Relaxed point defects in TbAuIn2 (Cmcm)

Each is one defect in a periodic cell, named by the atoms that it adds and removes. Nearby atoms may have rearranged, and its site needn't be the most stable one. Unless it was free, the lattice is the bulk crystal's, which may come from another functional.

One interstitial H atom (Au4HIn8Tb4), relaxed in r2SCAN with the lattice free:
17
Lattice="-2.2833 -5.4331 0.087 6.8425 5.5564 -7.5662 4.5516 -10.8599 0.1742" pbc="T T T"
H 6.84 5.538 -7.558
In 6.876 -1.343 -7.075
In 9.072 -6.774 -6.982
Tb 4.562 0.887 -5.61
Tb 6.834 -4.531 -5.503
Au 4.557 -2.283 -5.499
Au 6.839 -7.673 -5.427
In 2.284 -1.353 -4.092
In 4.549 -6.771 -4.016
In 4.558 -4.002 -3.273
In 6.822 -9.42 -3.197
Au 2.268 -3.1 -1.862
Au 4.55 -8.49 -1.79
Tb 2.273 -6.242 -1.786
Tb 4.544 -11.66 -1.679
In 0.035 -3.998 -0.307
In 2.23 -9.43 -0.214
